Relaxed structures: Im-3m Li(110) on Pm-3m TbMg(110)

19 cells of Li(110) on 8 of TbMg(110), with [1-1-7] along [1-13]; the film is strained by +2.1% and −1.9% in the plane and −0.4% along its normal. The learned potential PET-MAD placed the film on the substrate, for up to three pairs of terminations. DFT then relaxed up to 6 Å on each side of the interface, with the rest of the substrate held and the rest of the film rigid, and the same atoms of each slab alone.

The interface (Li95Mg40Tb40), relaxed in r2SCAN+rVV10:
175
Lattice="-11.3655 -5.3577 0 7.577 -10.7155 0 0 0 36" pbc="T T F"
Mg -1.896 -13.404 6.514
Mg -5.684 -8.046 6.514
Mg -1.896 -8.046 6.514
Mg 1.893 -8.046 6.514
Mg 5.681 -8.046 6.514
Mg -5.684 -2.688 6.514
Mg -1.896 -2.688 6.514
Mg 1.893 -2.688 6.514
Tb -3.789 -10.726 6.671
Tb -0.001 -10.726 6.671
Tb 3.788 -10.726 6.671
Tb -7.578 -5.368 6.671
Tb -3.789 -5.368 6.671
Tb -0.001 -5.368 6.671
Tb 3.788 -5.368 6.671
Tb -0.001 -0.011 6.671
Tb -3.793 -13.396 9.187
Tb -0.005 -13.396 9.187
Tb -7.582 -8.038 9.187
Tb -3.793 -8.038 9.187
Tb -0.005 -8.038 9.187
Tb 3.784 -8.038 9.187
Tb -3.793 -2.68 9.187
Tb -0.005 -2.68 9.187
Mg -5.683 -10.716 9.274
Mg -1.895 -10.716 9.274
Mg 1.894 -10.716 9.274
Mg 5.682 -10.716 9.274
Mg -9.472 -5.358 9.274
Mg -5.683 -5.358 9.274
Mg -1.895 -5.358 9.274
Mg 1.894 -5.358 9.274
Mg -1.894 -13.394 11.908
Tb -3.789 -10.715 11.908
Tb 0 -10.716 11.908
Tb 3.788 -10.716 11.908
Mg -5.683 -8.037 11.908
Mg -1.894 -8.037 11.908
Mg 1.894 -8.037 11.908
Mg 5.683 -8.037 11.908
Tb -7.577 -5.358 11.908
Tb -3.789 -5.358 11.908
Tb 0 -5.358 11.908
Tb 3.788 -5.358 11.908
Mg -5.683 -2.679 11.908
Mg -1.894 -2.679 11.908
Mg 1.894 -2.679 11.908
Tb 0 0 11.908
Mg -5.695 -10.707 14.529
Mg -1.902 -10.715 14.539
Mg 1.897 -10.708 14.539
Mg 5.697 -10.717 14.534
Mg -9.469 -5.351 14.528
Mg 1.888 -5.36 14.532
Tb -3.794 -13.384 14.616
Tb 0.009 -13.39 14.608
Tb -7.584 -8.027 14.579
Tb -3.797 -8.034 14.628
Tb -0.014 -8.033 14.614
Tb 3.792 -8.041 14.609
Mg -5.671 -5.357 14.553
Mg -1.907 -5.351 14.554
Tb -3.782 -2.672 14.636
Tb 0.006 -2.683 14.579
Tb -3.76 -16.01 17.14
Tb -3.824 -10.728 17.149
Tb -0.004 -10.694 17.139
Tb 3.814 -10.703 17.147
Tb 3.769 -5.383 17.134
Tb 0.003 -5.399 17.162
Tb -7.586 -5.312 17.15
Tb -3.79 -5.333 17.207
Mg -1.894 -13.353 17.32
Mg 1.919 -8.054 17.314
Mg -5.783 -8.035 17.311
Mg 5.667 -8.03 17.342
Mg 1.889 -2.671 17.264
Mg -1.768 -2.645 17.32
Mg 1.901 -13.326 17.375
Mg -1.944 -8.08 17.381
Li -3.82 -13.183 19.697
Li 3.792 -8.262 19.708
Li -3.324 -2.427 19.719
Li -0.544 -12.539 19.818
Li -8.239 -8.893 19.821
Li 0.5 -8.836 19.794
Li -4.356 -8.325 19.764
Li 0.652 -1.845 19.819
Li 2.184 -11.118 19.926
Li -5.91 -10.962 19.934
Li 5.875 -10.522 19.929
Li -2.226 -10.276 19.923
Li 1.677 -6.073 19.929
Li -9.278 -4.628 19.929
Li -1.574 -7 20.008
Li -6.691 -6.561 19.953
Li -0.98 -4.155 19.957
Li -6.085 -3.704 19.995
Li -3.853 -5.381 20.293
Li -3.513 -15.44 22.309
Li -2.249 -12.635 22.315
Li 4.25 -10.838 22.32
Li -4.297 -10.614 22.32
Li 2.199 -8.815 22.314
Li -6.545 -8.694 22.328
Li 5.664 -8.054 22.258
Li -8.816 -6.702 22.285
Li 3.473 -6.019 22.318
Li 1.193 -4.032 22.278
Li -1.084 -2.048 22.322
Li 0.971 -11.779 22.393
Li -0.998 -9.676 22.38
Li -3.261 -7.763 22.438
Li 0.059 -6.82 22.419
Li -7.678 -3.909 22.425
Li -4.361 -2.983 22.425
Li -5.513 -5.847 22.511
Li -2.129 -4.905 22.501
Li -1.82 -14.954 24.812
Li -4.013 -12.98 24.812
Li -0.623 -12.134 24.812
Li 2.766 -11.288 24.812
Li -6.206 -11.006 24.812
Li 6.156 -10.442 24.812
Li -2.817 -10.16 24.812
Li 0.573 -9.314 24.812
Li -8.4 -9.032 24.812
Li 3.963 -8.468 24.812
Li -5.01 -8.186 24.812
Li -1.62 -7.34 24.812
Li 1.769 -6.494 24.812
Li -7.203 -6.212 24.812
Li -3.814 -5.366 24.812
Li -0.424 -4.52 24.812
Li -6.007 -3.392 24.812
Li -2.617 -2.546 24.812
Li 0.772 -1.7 24.812
Li -3.51 -15.389 27.221
Li -2.314 -12.569 27.221
Li 1.076 -11.723 27.221
Li 4.465 -10.877 27.221
Li -4.507 -10.595 27.221
Li -1.118 -9.749 27.221
Li 2.272 -8.903 27.221
Li -6.701 -8.621 27.221
Li 5.662 -8.057 27.221
Li -3.311 -7.775 27.221
Li 0.079 -6.929 27.221
Li -8.894 -6.647 27.221
Li 3.468 -6.083 27.221
Li -5.504 -5.801 27.221
Li -2.115 -4.955 27.221
Li 1.275 -4.109 27.221
Li -7.698 -3.827 27.221
Li -4.308 -2.982 27.221
Li -0.918 -2.135 27.221
Li -1.82 -14.954 29.575
Li -4.013 -12.98 29.575
Li -0.623 -12.134 29.575
Li 2.767 -11.288 29.575
Li -6.206 -11.006 29.575
Li 6.156 -10.443 29.575
Li -2.817 -10.161 29.575
Li 0.573 -9.315 29.575
Li -8.4 -9.033 29.575
Li 3.963 -8.469 29.575
Li -5.01 -8.187 29.575
Li -1.62 -7.341 29.575
Li 1.77 -6.495 29.575
Li -7.203 -6.213 29.575
Li -3.814 -5.367 29.575
Li -0.424 -4.521 29.575
Li -6.007 -3.393 29.575
Li -2.617 -2.547 29.575
Li 0.773 -1.701 29.575

The strained slab of Im-3m Li(110) alone (Li95), relaxed in r2SCAN+rVV10:
95
Lattice="-11.3655 -5.3577 0 7.577 -10.7155 0 0 0 23.04" pbc="T T F"
Li -1.822 -14.951 6.761
Li -4.015 -12.977 6.761
Li -0.625 -12.131 6.761
Li 2.764 -11.285 6.761
Li -6.208 -11.003 6.761
Li 6.154 -10.439 6.761
Li -2.819 -10.157 6.761
Li 0.571 -9.311 6.761
Li -8.402 -9.029 6.761
Li 3.961 -8.465 6.761
Li -5.012 -8.183 6.761
Li -1.622 -7.337 6.761
Li 1.768 -6.491 6.761
Li -7.205 -6.209 6.761
Li -3.816 -5.363 6.761
Li -0.426 -4.517 6.761
Li -6.009 -3.389 6.761
Li -2.619 -2.543 6.761
Li 0.771 -1.697 6.761
Li -3.513 -15.383 9.113
Li -2.317 -12.563 9.113
Li 1.073 -11.717 9.113
Li 4.463 -10.871 9.113
Li -4.51 -10.589 9.113
Li -1.121 -9.743 9.113
Li 2.269 -8.897 9.113
Li -6.704 -8.615 9.113
Li 5.659 -8.051 9.113
Li -3.314 -7.769 9.113
Li 0.076 -6.923 9.113
Li -8.897 -6.641 9.113
Li 3.466 -6.077 9.113
Li -5.507 -5.795 9.113
Li -2.118 -4.949 9.113
Li 1.272 -4.103 9.113
Li -7.701 -3.821 9.113
Li -4.311 -2.975 9.113
Li -0.921 -2.13 9.113
Li -1.821 -14.952 11.517
Li -4.014 -12.978 11.517
Li -0.625 -12.132 11.517
Li 2.765 -11.286 11.517
Li -6.208 -11.004 11.517
Li 6.155 -10.44 11.517
Li -2.818 -10.158 11.517
Li 0.572 -9.312 11.517
Li -8.401 -9.03 11.517
Li 3.962 -8.466 11.517
Li -5.011 -8.184 11.517
Li -1.622 -7.338 11.517
Li 1.768 -6.492 11.517
Li -7.205 -6.21 11.517
Li -3.815 -5.364 11.517
Li -0.425 -4.518 11.517
Li -6.008 -3.39 11.517
Li -2.619 -2.544 11.517
Li 0.771 -1.698 11.517
Li -3.512 -15.387 13.925
Li -2.315 -12.567 13.925
Li 1.074 -11.721 13.925
Li 4.464 -10.875 13.925
Li -4.509 -10.593 13.925
Li -1.119 -9.747 13.925
Li 2.271 -8.901 13.925
Li -6.702 -8.619 13.925
Li 5.66 -8.055 13.925
Li -3.312 -7.773 13.925
Li 0.077 -6.927 13.925
Li -8.895 -6.645 13.925
Li 3.467 -6.081 13.925
Li -5.506 -5.799 13.925
Li -2.116 -4.953 13.925
Li 1.274 -4.107 13.925
Li -7.699 -3.825 13.925
Li -4.309 -2.979 13.925
Li -0.92 -2.133 13.925
Li -1.821 -14.952 16.279
Li -4.014 -12.978 16.279
Li -0.624 -12.132 16.279
Li 2.765 -11.286 16.279
Li -6.207 -11.004 16.279
Li 6.155 -10.44 16.279
Li -2.818 -10.158 16.279
Li 0.572 -9.312 16.279
Li -8.401 -9.03 16.279
Li 3.962 -8.466 16.279
Li -5.011 -8.184 16.279
Li -1.621 -7.338 16.279
Li 1.768 -6.493 16.279
Li -7.204 -6.211 16.279
Li -3.815 -5.365 16.279
Li -0.425 -4.519 16.279
Li -6.008 -3.391 16.279
Li -2.618 -2.545 16.279
Li 0.771 -1.699 16.279
